Relaxed structures from a DFT study of Te on O's site in HfO2 (P21/c)

They can include metastable forms and reference structures, such as a clean host or a free molecule. Learned potentials proposed many of the starting structures, and made any amorphous part.

A periodic cell (Hf48O95Te, charge +2), relaxed in HSE06:
144
Lattice="-4.2489 10.3633 -5.2169 4.2489 10.3633 5.2169 11.0918 -5.1816 -5.2374" pbc="T T T"
Hf 7.641 5.313 -8.828
O 6.129 6.504 -7.91
O 6.617 3.853 -7.692
O 6.662 9.018 -7.726
O 8.451 0.91 -7.059
O 8.493 6.075 -7.077
O 3.348 5.988 -7.008
O 8.473 11.226 -7.049
Hf 5.065 4.953 -6.711
Hf 5.091 10.138 -6.736
Hf 7.304 2.411 -6.308
Hf 2.241 7.483 -6.297
Hf 7.298 7.552 -6.308
O -1.178 8.501 -6.176
O 9.029 -1.706 -6.036
O 3.906 3.426 -6.009
O 9.002 3.52 -5.971
O 3.947 8.594 -6.048
O 9.015 8.635 -6.041
O 5.761 1.277 -5.358
O 10.846 1.284 -5.351
O 10.865 6.437 -5.357
O 10.813 11.561 -5.353
O 0.791 11.661 -5.372
O 10.775 -3.891 -5.31
O 0.628 6.424 -5.325
O 5.737 6.43 -5.317
O 5.716 11.612 -5.335
O 6.214 3.93 -5.1
O 1.166 9.086 -5.143
O 6.227 9.101 -5.108
O 11.214 14.188 -5.079
O 8.084 1.743 -4.437
O 2.942 6.903 -4.401
O 8.059 6.886 -4.433
O 2.978 12.127 -4.389
O 8.008 12.06 -4.443
O -2.223 12.198 -4.442
Hf 9.768 7.98 -4.154
Hf -0.417 13.206 -4.153
Hf 9.739 -2.398 -4.118
Hf 4.651 2.812 -4.14
Hf 9.792 2.845 -4.14
Hf -0.464 7.946 -4.133
Hf 4.67 7.977 -4.133
Hf 9.696 13.136 -4.132
Hf 4.691 13.171 -4.119
Hf 6.97 0.224 -3.801
Hf 11.975 0.247 -3.694
Hf 1.759 5.4 -3.701
Hf 6.882 5.396 -3.692
Hf 12.009 5.405 -3.715
Hf 1.801 10.6 -3.701
Hf 6.864 10.559 -3.691
Hf 11.951 10.567 -3.733
Hf 6.865 15.753 -3.706
O 8.653 -0.82 -3.453
O 3.488 4.339 -3.442
O 8.589 4.311 -3.39
O 3.501 9.506 -3.436
O 8.585 9.479 -3.413
O 3.499 14.698 -3.442
O 8.581 14.671 -3.408
O -1.729 9.319 -3.276
O 5.39 1.333 -2.78
O 0.174 11.695 -2.78
O 10.408 1.346 -2.723
O 0.175 6.547 -2.728
O 5.306 6.503 -2.715
O 10.441 6.521 -2.738
O 5.311 11.689 -2.709
O 10.403 11.701 -2.744
O 5.29 16.855 -2.72
O 5.981 -1.452 -2.601
O 5.785 3.843 -2.505
O 0.616 3.94 -2.513
O 10.921 3.862 -2.524
O 0.682 9.044 -2.533
O 5.786 9.014 -2.494
O 10.904 9.032 -2.527
O 0.669 14.2 -2.526
O 5.794 14.192 -2.492
O 7.567 0.8 -1.793
O 2.474 6.025 -1.79
O 7.626 6.06 -1.796
O 12.753 6.07 -1.822
O 2.489 11.22 -1.812
O 7.61 11.231 -1.792
O 2.457 16.338 -1.797
Hf 4.746 -0.213 -1.611
Hf -0.965 5.039 -1.532
Hf 4.214 4.972 -1.548
Hf 9.365 4.994 -1.538
Hf -0.885 10.137 -1.526
Hf 4.216 10.149 -1.541
Hf 9.336 10.158 -1.542
Hf -0.916 15.3 -1.539
Hf 4.218 15.323 -1.537
Hf 6.537 2.436 -1.097
Hf 11.53 2.371 -1.107
Hf 1.141 2.611 -1.064
Hf 1.327 7.574 -1.095
Hf 6.446 7.552 -1.089
Hf 11.561 7.575 -1.107
Hf 1.323 12.739 -1.096
Hf 6.43 12.731 -1.075
Hf 1.266 17.818 -1.103
O 3.045 3.36 -0.914
O 8.223 3.47 -0.808
O 13.234 3.459 -0.837
O 3.061 8.629 -0.815
O 8.142 8.672 -0.771
O 3.059 13.797 -0.819
Te 2.391 0.141 -0.569
O 4.874 6.447 -0.118
O 9.98 6.468 -0.119
O 4.878 11.598 -0.107
O 5.344 3.949 0.082
O 10.495 3.942 0.098
O 0.205 3.972 0.115
O 0.267 9.117 0.099
O 5.365 9.113 0.112
O 10.479 9.129 0.062
O 0.244 14.265 0.093
O 5.355 14.279 0.116
O 2.052 6.93 0.812
O 12.267 6.927 0.818
O 7.166 6.951 0.838
O 2.088 12.083 0.796
O 2.067 17.234 0.768
O 7.165 12.08 0.896
Hf 3.774 7.976 1.078
Hf 8.906 7.99 1.069
Hf 3.775 13.186 1.071
Hf 6.022 5.397 1.511
Hf 5.994 10.523 1.458
O 2.618 4.322 1.751
O 2.662 9.526 1.811
O 2.585 14.682 1.799
O 7.817 9.609 1.898
O 4.424 6.509 2.489
O 4.588 11.754 2.517
O 4.954 9.029 2.736
Hf 3.339 10.134 3.732

A periodic cell (Hf48O95Te, charge +3, net moment 1 μB), relaxed in HSE06:
144
Lattice="-4.2489 10.3633 -5.2169 4.2489 10.3633 5.2169 11.0918 -5.1816 -5.2374" pbc="T T T"
Hf 7.768 5.458 -8.81
O 6.167 6.554 -7.922
O 6.625 3.879 -7.706
O 6.661 9.053 -7.719
O 8.547 11.305 -7.066
O 3.338 6.058 -7.013
O 8.505 6.08 -7.011
O 8.426 0.775 -6.946
Hf 5.084 10.148 -6.753
Hf 5.074 4.999 -6.71
Hf 7.311 2.378 -6.286
Hf 2.189 7.57 -6.304
Hf 7.3 7.599 -6.293
O 9.064 -1.817 -6.082
O 9.04 3.44 -6.068
O -0.975 8.534 -6.069
O 3.915 8.627 -6.052
O 3.932 3.444 -6.042
O 9.027 8.699 -6.037
O 10.828 6.423 -5.354
O 5.735 11.623 -5.381
O 10.894 -4.173 -5.331
O 5.735 1.244 -5.291
O 10.846 1.216 -5.337
O 0.621 6.423 -5.309
O 5.74 6.449 -5.326
O 0.631 11.626 -5.319
O 6.228 3.937 -5.106
O 1.174 9.139 -5.097
O 6.204 9.102 -5.118
O 10.67 11.441 -5.116
O 8.041 1.764 -4.392
O 2.907 6.917 -4.41
O 8.034 6.927 -4.419
O -2.211 12.115 -4.389
O 2.947 12.108 -4.423
O 7.919 12.081 -4.416
Hf 9.74 8 -4.16
Hf 4.692 13.15 -4.168
Hf 9.739 -2.387 -4.136
Hf 4.677 2.808 -4.146
Hf 9.775 2.801 -4.15
Hf -0.322 7.989 -4.091
Hf 4.631 7.967 -4.144
Hf -0.488 13.151 -4.132
Hf 9.529 13.076 -3.924
Hf 11.907 5.405 -3.77
Hf 6.895 0.232 -3.709
Hf 11.986 0.186 -3.704
Hf 1.763 5.367 -3.696
Hf 6.878 5.401 -3.694
Hf 6.821 10.525 -3.691
Hf 1.797 10.607 -3.69
Hf 6.85 15.765 -3.688
Hf 11.922 10.481 -3.625
O 8.611 -0.867 -3.46
O 3.53 14.681 -3.473
O 3.487 4.308 -3.445
O 8.621 4.343 -3.438
O -1.588 9.522 -3.45
O 3.512 9.522 -3.435
O 8.574 9.496 -3.394
O 8.542 14.705 -3.369
O 5.295 1.323 -2.719
O 10.445 1.345 -2.727
O 0.185 6.509 -2.708
O 5.305 6.509 -2.738
O 10.388 6.533 -2.738
O 0.197 11.701 -2.716
O 5.299 11.683 -2.73
O 5.282 16.901 -2.719
O 5.769 -1.31 -2.554
O 10.387 11.699 -2.611
O 0.667 3.842 -2.497
O 5.801 3.837 -2.514
O 10.923 3.85 -2.521
O 0.703 9.017 -2.511
O 5.789 9.004 -2.499
O 10.876 9.03 -2.509
O 0.691 14.209 -2.517
O 5.804 14.197 -2.52
O 12.656 6.046 -1.868
O 2.499 0.838 -1.815
O 7.605 0.845 -1.82
O 2.494 6.019 -1.816
O 7.601 6.049 -1.755
O 2.493 11.206 -1.787
O 7.608 11.239 -1.818
O 2.527 16.305 -1.793
Hf 4.21 4.946 -1.555
Hf 4.288 -0.14 -1.508
Hf -0.9 4.948 -1.506
Hf 9.334 4.966 -1.546
Hf -0.867 10.135 -1.527
Hf 4.212 10.146 -1.537
Hf 9.297 10.158 -1.507
Hf 4.245 15.296 -1.529
Hf -0.848 15.366 -1.516
Hf 1.322 2.354 -1.078
Hf 6.467 2.379 -1.104
Hf 11.568 2.381 -1.128
Hf 1.319 7.52 -1.098
Hf 6.404 7.561 -1.099
Hf 11.538 7.567 -1.108
Hf 1.326 12.732 -1.079
Hf 6.444 12.747 -1.1
O 3.053 8.598 -0.858
O 3.031 3.427 -0.823
O 8.184 3.443 -0.842
O 3.067 13.784 -0.838
O 13.468 3.477 -0.691
O 8.133 8.647 -0.742
O 4.913 6.391 -0.163
O 9.956 6.456 -0.114
O 4.87 11.631 -0.12
Te 0.858 18.499 -0.003
O 0.226 3.858 0.125
O 5.335 3.863 0.069
O 10.503 3.944 0.075
O 0.237 9.09 0.083
O 5.348 9.107 0.095
O 10.497 9.111 0.079
O 0.275 14.233 0.114
O 5.366 14.272 0.102
O 2.06 6.869 0.769
O 12.275 6.896 0.777
O 2.056 12.083 0.812
O 7.22 12.06 0.782
O 7.099 6.979 0.998
Hf 3.722 7.969 1.019
Hf 9.012 7.984 1.033
Hf 3.761 13.198 1.065
O 2.007 17.389 1.072
Hf 5.988 5.217 1.463
Hf 5.954 10.671 1.468
O 2.638 4.33 1.807
O 2.522 9.462 1.755
O 2.623 14.732 1.77
O 7.579 9.321 1.909
O 4.573 6.561 2.378
O 4.415 11.737 2.481
O 4.863 9.157 2.596
Hf 6.407 7.806 2.847
Hf 3.225 10.226 3.551

A periodic cell (Hf48O95Te, charge +6), relaxed in HSE06:
144
Lattice="-4.2489 10.3633 -5.2169 4.2489 10.3633 5.2169 11.0918 -5.1816 -5.2374" pbc="T T T"
Hf 7.744 5.387 -8.916
O 6.15 6.539 -7.947
O 6.638 9.039 -7.755
O 6.673 3.839 -7.737
O 8.501 0.876 -7.1
O 8.45 6.02 -7.017
O 3.448 6.087 -7.02
O 8.461 11.232 -7.002
Hf 5.077 10.168 -6.759
Hf 5.152 4.965 -6.716
Hf 7.319 2.372 -6.32
Hf 2.268 7.571 -6.263
Hf 7.259 7.55 -6.334
O -1.1 8.534 -6.259
O 3.927 3.449 -6.078
O 9.03 3.432 -6.052
O 9.007 8.62 -6.103
O 9.134 -1.726 -5.979
O 3.918 8.681 -5.984
O 5.72 1.281 -5.354
O 5.733 11.664 -5.351
O 10.789 -3.937 -5.327
O 10.888 1.256 -5.342
O 0.651 6.428 -5.335
O 5.743 6.443 -5.317
O 10.827 11.642 -5.342
O 0.607 11.653 -5.275
O 10.833 6.401 -5.18
O 6.238 3.929 -5.121
O 6.224 9.134 -5.145
O 1.077 9.152 -5.082
O 8.061 1.637 -4.45
O 2.937 6.95 -4.371
O 8.033 6.918 -4.383
O -2.224 12.114 -4.384
O 2.91 12.083 -4.383
O 7.967 12.236 -4.382
Hf 9.642 8.095 -4.273
Hf 9.768 2.738 -4.207
Hf 4.655 2.802 -4.16
Hf 9.762 13.187 -4.169
Hf 9.834 -2.332 -4.11
Hf -0.403 7.975 -4.14
Hf 4.665 8.025 -4.114
Hf 4.619 13.142 -4.134
Hf -0.486 13.155 -4.118
Hf 12.146 5.141 -3.812
Hf 11.978 10.64 -3.768
Hf 6.847 0.192 -3.689
Hf 12.017 0.245 -3.702
Hf 1.801 5.403 -3.701
Hf 6.831 5.388 -3.709
Hf 6.817 10.614 -3.744
O 8.61 9.674 -3.582
Hf 1.75 10.574 -3.632
Hf 6.939 15.606 -3.55
O 3.511 4.338 -3.456
O 8.576 4.263 -3.468
O -1.617 9.485 -3.471
O 8.707 14.776 -3.467
O 8.507 -0.991 -3.397
O 3.481 9.533 -3.388
O 3.465 14.649 -3.377
O 10.443 11.72 -2.772
O 5.283 1.321 -2.71
O 10.416 1.344 -2.737
O 0.185 6.508 -2.738
O 5.336 6.529 -2.711
O 10.876 9.055 -2.733
O 5.273 11.698 -2.71
O 10.93 3.879 -2.599
O 0.158 11.705 -2.646
O 5.327 16.732 -2.649
O 5.658 -1.42 -2.453
O 5.795 3.826 -2.518
O 0.641 3.866 -2.525
O 0.673 9.013 -2.502
O 5.819 9.044 -2.533
O 0.7 14.194 -2.51
O 5.79 14.157 -2.484
Hf 12.37 7.801 -2.173
O 12.733 5.869 -1.904
O 2.654 16.582 -1.946
O 2.442 0.83 -1.752
O 7.58 0.84 -1.835
O 2.481 5.99 -1.796
O 10.299 6.764 -1.84
O 7.569 11.188 -1.798
Hf 9.235 4.789 -1.654
O 7.625 5.986 -1.749
Hf 9.331 10.285 -1.665
O 2.447 11.206 -1.649
Hf -0.894 15.345 -1.559
Hf 4.24 -0.061 -1.485
Hf 4.216 4.937 -1.543
Hf -0.827 5.047 -1.505
Hf -0.908 10.14 -1.528
Hf 4.223 10.154 -1.517
Hf 4.252 15.235 -1.48
Hf 1.319 2.39 -1.061
Hf 6.415 2.36 -1.081
Hf 11.58 2.391 -1.106
Hf 1.383 7.557 -1.113
Hf 6.446 7.573 -1.143
O 8.35 8.528 -1.111
Hf 6.462 12.712 -1.073
Hf 1.237 17.922 -1.06
Hf 1.259 12.757 -1.036
O 13.324 3.431 -0.877
O 3.118 8.569 -0.853
O 3.048 3.426 -0.819
O 8.144 3.372 -0.822
O 2.972 13.855 -0.699
O 10.598 9.254 -0.16
O 4.886 6.403 -0.14
Te 9.835 7.553 -0.134
O 4.836 11.634 -0.082
O 0.261 9.039 0.045
O 0.219 14.338 0.027
O 0.26 3.935 0.149
O 5.345 3.899 0.087
O 10.366 4.121 0.072
O 5.418 9.108 0.064
O 5.363 14.278 0.105
O 0.29 19.457 0.09
O 11.592 6.883 0.525
O 2.142 17.207 0.702
O 2.086 6.945 0.829
O 7.099 6.936 0.787
O 7.152 12.125 0.825
Hf 3.878 7.907 1.023
O 1.916 12.218 1.096
Hf 3.876 13.154 1.08
Hf 5.977 5.302 1.473
Hf 6.001 10.587 1.517
O 2.8 9.53 1.658
O 7.724 9.587 1.749
O 2.641 4.354 1.791
O 2.448 14.46 1.992
Hf 8.076 7.714 2.323
O 4.491 6.469 2.523
O 4.414 11.716 2.525
O 4.973 8.983 2.696
Hf 3.424 10.129 3.685

A periodic cell (Hf48O95Te, charge -1, net moment 1 μB), relaxed in HSE06:
144
Lattice="-4.2489 10.3633 -5.2169 4.2489 10.3633 5.2169 11.0918 -5.1816 -5.2374" pbc="T T T"
Hf 7.493 5.067 -8.829
O 6.033 6.414 -7.923
O 6.527 3.699 -7.677
O 6.581 9.04 -7.716
O 8.431 0.803 -7.013
O 3.31 6.007 -6.993
O 8.448 11.205 -7.007
Hf 5.079 10.121 -6.758
Hf 5.033 4.96 -6.702
O 8.21 5.682 -6.64
Hf 7.301 2.318 -6.275
Hf 7.311 7.517 -6.33
Hf 2.176 7.562 -6.303
O 9.043 -1.764 -6.053
O 9.083 3.306 -6.068
O 9.031 8.638 -6.054
O 3.889 3.425 -6.018
O 3.901 8.62 -6.033
O -1.225 8.687 -5.987
O 10.858 -3.99 -5.375
O 10.861 1.282 -5.352
O 10.818 6.447 -5.36
O 5.728 1.23 -5.332
O 5.695 6.427 -5.316
O 0.614 6.451 -5.327
O 0.681 11.646 -5.344
O 5.717 11.59 -5.342
O 10.839 11.593 -5.347
O 6.209 3.904 -5.125
O 1.095 9.121 -5.1
O 6.211 9.083 -5.12
O 8.03 1.721 -4.386
O 2.916 6.926 -4.403
O 7.993 6.999 -4.363
O 2.923 12.137 -4.41
O 7.981 12.061 -4.433
Hf 9.809 -2.409 -4.153
Hf 9.779 2.783 -4.151
Hf 9.756 7.993 -4.151
Hf 9.67 13.067 -4.159
Hf -0.012 13.408 -4.18
Hf 4.649 2.801 -4.134
Hf -0.476 8 -4.123
Hf 4.656 7.978 -4.143
Hf 4.661 13.174 -4.149
Hf 6.876 0.181 -3.696
Hf 12.045 0.24 -3.721
Hf 1.755 5.413 -3.699
Hf 6.894 5.393 -3.748
Hf 11.973 5.403 -3.725
Hf 6.839 10.54 -3.703
Hf 11.977 10.549 -3.721
Hf 1.784 10.592 -3.684
Hf 6.876 15.755 -3.709
Te -2.366 12.516 -3.628
O 8.58 -0.908 -3.452
O 8.625 4.346 -3.488
O 3.48 4.339 -3.435
O -1.744 9.433 -3.36
O 3.504 9.505 -3.424
O 8.597 9.521 -3.438
O 3.523 14.706 -3.439
O 8.585 14.655 -3.434
O 5.303 1.328 -2.736
O 10.423 1.329 -2.744
O 0.179 6.523 -2.722
O 5.32 6.517 -2.734
O 10.415 6.513 -2.744
O 10.4 11.635 -2.748
O 5.305 11.694 -2.731
O 0.341 11.752 -2.709
O 5.311 16.893 -2.736
O 5.797 3.838 -2.585
O 5.779 -1.33 -2.493
O 10.907 3.843 -2.532
O 0.693 3.869 -2.511
O 0.632 9.048 -2.512
O 5.799 9.018 -2.502
O 10.894 9.004 -2.513
O 5.801 14.199 -2.505
O 0.835 14.283 -2.436
O 7.616 0.828 -1.827
O 7.61 6.017 -1.816
O 12.702 6.027 -1.82
O 2.493 6.061 -1.795
O 2.558 11.229 -1.783
O 7.602 11.219 -1.807
O 2.558 16.466 -1.808
O 2.505 0.905 -1.746
Hf 4.256 5.01 -1.565
Hf 9.341 4.97 -1.553
Hf 4.231 -0.186 -1.505
Hf -0.904 4.982 -1.52
Hf -0.987 10.138 -1.486
Hf 4.237 10.146 -1.519
Hf 9.327 10.139 -1.543
Hf -0.89 15.349 -1.543
Hf 4.232 15.332 -1.54
Hf 6.482 2.386 -1.151
Hf 1.348 2.445 -1.137
Hf 11.504 2.365 -1.122
Hf 6.451 7.545 -1.099
Hf 1.315 7.589 -1.097
Hf 11.559 7.551 -1.093
Hf 1.343 12.727 -1.08
Hf 6.428 12.727 -1.088
Hf 1.336 17.916 -1.084
O 8.267 3.38 -0.891
O 13.24 3.422 -0.843
O 3.16 3.471 -0.809
O 3.05 8.646 -0.823
O 8.164 8.636 -0.823
O 3.074 13.82 -0.812
O 5.696 4.064 -0.086
O 9.983 6.431 -0.125
O 4.844 6.5 -0.125
O 4.874 11.623 -0.106
O 0.196 4.017 0.048
O 10.49 3.926 0.097
O 0.214 9.142 0.094
O 5.363 9.128 0.118
O 10.468 9.091 0.1
O 0.247 14.273 0.117
O 5.365 14.301 0.109
O 0.164 19.365 0.11
O 12.304 6.892 0.797
O 2.003 7.029 0.831
O 7.183 6.953 0.785
O 2.062 12.093 0.812
O 7.165 12.09 0.827
O 2.058 17.252 0.811
Hf 3.789 8.002 1.082
Hf 8.899 7.998 1.082
Hf 3.791 13.175 1.074
Hf 6.024 5.446 1.517
Hf 5.999 10.582 1.542
O 2.842 4.657 1.71
O 2.627 9.538 1.781
O 7.725 9.51 1.824
O 2.623 14.676 1.801
O 4.484 6.595 2.529
O 4.444 11.727 2.497
O 4.927 9.07 2.741
Hf 3.326 10.135 3.69

A periodic cell (Hf48O95Te, charge +5, net moment 1 μB), relaxed in HSE06:
144
Lattice="-4.2489 10.3633 -5.2169 4.2489 10.3633 5.2169 11.0918 -5.1816 -5.2374" pbc="T T T"
Hf 7.729 5.392 -8.931
O 6.126 6.524 -7.953
O 6.619 9.014 -7.763
O 6.678 3.836 -7.735
O 8.497 0.879 -7.099
O 8.443 6.013 -7.047
O 3.432 6.056 -6.965
O 8.45 11.198 -7
Hf 5.087 10.164 -6.758
Hf 5.165 4.968 -6.702
Hf 7.319 2.376 -6.321
Hf 7.282 7.552 -6.34
Hf 2.267 7.574 -6.25
O -1.112 8.546 -6.249
O 3.932 3.443 -6.075
O 9.029 3.433 -6.052
O 9.031 8.578 -6.099
O 9.092 -1.748 -6.009
O 3.919 8.674 -5.986
O 10.879 6.385 -5.367
O 5.742 11.676 -5.356
O 10.795 -3.946 -5.324
O 10.875 1.244 -5.345
O 5.716 1.301 -5.349
O 0.644 6.432 -5.33
O 5.737 6.447 -5.312
O 10.821 11.618 -5.337
O 0.637 11.674 -5.298
O 6.242 3.935 -5.116
O 6.225 9.137 -5.143
O 1.07 9.156 -5.076
O 8.052 1.651 -4.448
O 8.025 6.9 -4.426
O 2.93 6.962 -4.356
O -2.214 12.105 -4.399
O 2.939 12.103 -4.407
O 7.978 12.21 -4.37
Hf 9.764 2.729 -4.191
Hf 4.65 2.813 -4.157
Hf 9.694 7.992 -4.199
Hf 4.634 13.174 -4.158
Hf 9.763 13.177 -4.158
Hf 9.746 -2.362 -4.128
Hf -0.413 7.974 -4.139
Hf 4.676 8.017 -4.114
Hf -0.486 13.157 -4.134
Hf 11.98 5.213 -3.769
Hf 11.962 10.638 -3.761
Hf 6.847 0.226 -3.67
Hf 11.999 0.21 -3.71
Hf 1.791 5.412 -3.692
Hf 6.849 5.395 -3.705
Hf 1.769 10.589 -3.659
Hf 6.841 10.598 -3.735
O 8.584 4.26 -3.457
O -1.627 9.48 -3.495
O 8.605 9.595 -3.538
Hf 6.955 15.601 -3.516
O 8.506 -0.956 -3.39
O 3.507 4.349 -3.449
O 3.494 9.529 -3.395
O 3.452 14.645 -3.364
O 8.707 14.759 -3.447
O 10.515 6.527 -2.789
O 10.433 11.719 -2.764
O 5.287 1.343 -2.706
O 10.411 1.3 -2.748
O 0.174 6.509 -2.732
O 5.346 6.53 -2.698
O 0.181 11.701 -2.716
O 5.29 11.702 -2.723
O 10.923 3.787 -2.569
O 10.865 9.084 -2.643
O 5.325 16.735 -2.638
O 5.796 3.85 -2.512
O 0.636 3.869 -2.525
O 0.677 9.017 -2.503
O 5.824 9.037 -2.521
O 0.692 14.203 -2.501
O 5.788 14.159 -2.483
O 5.654 -1.404 -2.419
Hf 12.362 7.78 -2.274
O 2.648 16.591 -1.944
O 2.443 0.845 -1.753
O 7.595 0.863 -1.82
O 12.738 5.896 -1.802
O 2.482 6.015 -1.796
O 7.688 6.058 -1.798
O 7.572 11.179 -1.792
Hf 9.322 4.889 -1.688
O 2.482 11.237 -1.71
Hf -0.908 10.133 -1.557
Hf 9.336 10.268 -1.635
Hf 4.24 -0.045 -1.476
Hf -0.851 5.025 -1.498
Hf 4.213 4.955 -1.535
Hf 4.227 10.157 -1.528
Hf 4.244 15.235 -1.479
Hf -0.912 15.303 -1.531
Hf 1.301 2.389 -1.057
Hf 6.454 2.401 -1.088
Hf 11.587 2.359 -1.113
Hf 1.362 7.563 -1.097
Hf 6.455 7.575 -1.123
Hf 1.268 12.745 -1.077
Hf 6.467 12.708 -1.078
Hf 1.22 17.92 -1.061
O 8.367 8.534 -1.015
O 13.32 3.405 -0.852
O 3.033 3.444 -0.82
O 8.177 3.446 -0.842
O 3.088 8.605 -0.83
O 2.976 13.864 -0.695
O 4.893 6.426 -0.126
O 10.586 9.295 -0.077
O 4.841 11.637 -0.091
Te 9.867 7.575 -0.006
O 0.216 3.916 0.145
O 5.344 3.918 0.09
O 10.386 4.192 0.075
O 0.234 9.042 0.069
O 5.406 9.114 0.076
O 0.226 14.299 0.078
O 5.369 14.283 0.103
O 0.279 19.443 0.092
O 11.678 6.967 0.71
O 2.129 17.2 0.701
O 2.076 6.915 0.822
O 7.144 6.911 0.783
O 7.149 12.131 0.827
Hf 3.82 7.954 1.048
O 1.949 12.186 1.069
Hf 3.882 13.152 1.069
Hf 5.962 5.324 1.483
Hf 5.994 10.592 1.524
O 2.685 9.51 1.734
O 2.632 4.335 1.799
O 7.719 9.6 1.764
O 2.446 14.46 1.97
Hf 8.077 7.731 2.335
O 4.473 6.477 2.529
O 4.411 11.716 2.522
O 4.961 8.989 2.689
Hf 3.385 10.12 3.68

A periodic cell (Hf48O95Te, charge +4), relaxed in HSE06:
144
Lattice="-4.2489 10.3633 -5.2169 4.2489 10.3633 5.2169 11.0918 -5.1816 -5.2374" pbc="T T T"
Hf 7.715 5.39 -8.935
O 6.111 6.501 -7.946
O 6.599 9.001 -7.757
O 6.685 3.825 -7.737
O 8.487 0.869 -7.094
O 8.44 6.014 -7.056
O 8.446 11.192 -7.006
O 3.423 6.003 -6.881
Hf 5.084 10.167 -6.758
Hf 5.165 4.952 -6.685
Hf 7.267 7.551 -6.352
Hf 7.315 2.369 -6.319
O -1.086 8.533 -6.257
Hf 2.259 7.566 -6.232
O 3.939 3.415 -6.064
O 9.023 3.431 -6.053
O 9.025 8.576 -6.116
O 9.07 -1.773 -6.023
O 3.931 8.649 -6.004
O 5.705 1.308 -5.351
O 10.89 6.378 -5.418
O 5.745 11.686 -5.355
O 10.785 -3.963 -5.32
O 10.857 1.234 -5.337
O 0.639 6.42 -5.286
O 5.737 6.445 -5.306
O 10.831 11.615 -5.348
O 0.649 11.674 -5.304
O 6.244 3.933 -5.109
O 6.222 9.141 -5.139
O 1.075 9.152 -5.065
O 8.033 1.673 -4.436
O 8.02 6.901 -4.44
O -2.217 12.099 -4.4
O 2.947 12.121 -4.401
O 7.986 12.196 -4.379
O 2.918 6.978 -4.328
Hf 9.749 2.733 -4.18
Hf 4.647 2.807 -4.15
Hf 9.688 7.988 -4.221
Hf 4.65 13.197 -4.157
Hf 9.768 13.17 -4.158
Hf 9.618 -2.42 -4.126
Hf -0.411 7.969 -4.135
Hf 4.678 8.011 -4.114
Hf -0.489 13.155 -4.144
Hf 11.977 5.208 -3.8
Hf 11.958 10.63 -3.764
Hf 6.828 0.223 -3.669
Hf 11.969 0.18 -3.718
Hf 1.783 5.408 -3.681
Hf 6.861 5.393 -3.699
Hf 1.776 10.595 -3.668
Hf 6.84 10.598 -3.734
O 3.508 4.354 -3.452
O -1.632 9.478 -3.504
O 8.594 9.585 -3.542
Hf 6.979 15.644 -3.494
O 8.526 -0.89 -3.401
O 8.599 4.279 -3.449
O 3.504 9.538 -3.406
O 3.458 14.652 -3.36
O 8.692 14.722 -3.414
O 10.521 6.494 -2.901
O 10.429 11.709 -2.769
O 10.41 1.301 -2.745
O 5.284 1.351 -2.702
O 0.164 6.505 -2.711
O 5.345 6.528 -2.698
O 10.843 9.078 -2.665
O 0.186 11.699 -2.739
O 5.289 11.702 -2.721
O 10.93 3.786 -2.565
O 5.357 16.731 -2.553
O 0.625 3.866 -2.525
O 5.8 3.854 -2.509
O 0.676 9.015 -2.503
O 5.82 9.035 -2.518
O 0.687 14.201 -2.51
O 5.787 14.155 -2.473
O 5.683 -1.375 -2.396
Hf 12.314 7.758 -2.274
O 2.669 16.599 -1.964
O 7.593 0.867 -1.803
O 12.716 5.88 -1.8
O 2.476 6.004 -1.786
O 7.695 6.066 -1.81
O 7.569 11.172 -1.789
O 2.434 0.838 -1.745
Hf 9.366 4.94 -1.679
O 2.484 11.235 -1.717
Hf -0.915 10.127 -1.572
Hf 9.335 10.253 -1.631
Hf 4.24 -0.055 -1.471
Hf -0.866 5.003 -1.485
Hf 4.211 4.952 -1.535
Hf 4.228 10.154 -1.529
Hf 4.25 15.239 -1.468
Hf -0.916 15.304 -1.541
Hf 6.475 2.411 -1.086
Hf 11.589 2.352 -1.119
Hf 1.348 7.55 -1.092
Hf 6.457 7.573 -1.124
Hf 1.269 12.744 -1.093
Hf 6.465 12.706 -1.076
Hf 1.249 17.919 -1.074
Hf 1.28 2.386 -1.045
O 8.355 8.535 -1.006
O 3.027 3.437 -0.827
O 13.317 3.402 -0.847
O 8.198 3.473 -0.842
O 3.077 8.603 -0.833
O 2.972 13.863 -0.691
O 4.881 6.423 -0.131
O 10.611 9.328 -0.087
O 4.834 11.631 -0.088
Te 9.867 7.586 -0.004
O 0.189 3.901 0.134
O 5.342 3.919 0.088
O 10.397 4.232 0.096
O 0.222 9.029 0.063
O 5.399 9.109 0.078
O 0.223 14.295 0.064
O 5.365 14.275 0.113
O 0.282 19.434 0.089
O 2.132 17.193 0.702
O 2.063 6.903 0.823
O 7.13 6.895 0.766
O 7.139 12.133 0.838
O 11.87 6.999 0.888
Hf 3.809 7.946 1.044
O 1.944 12.177 1.063
Hf 3.869 13.148 1.075
Hf 5.965 5.326 1.482
Hf 5.993 10.589 1.533
O 2.684 9.502 1.735
O 2.625 4.332 1.789
O 7.725 9.61 1.765
O 2.427 14.446 1.975
Hf 8.137 7.729 2.263
O 4.479 6.474 2.525
O 4.403 11.713 2.527
O 4.956 8.987 2.69
Hf 3.376 10.114 3.68
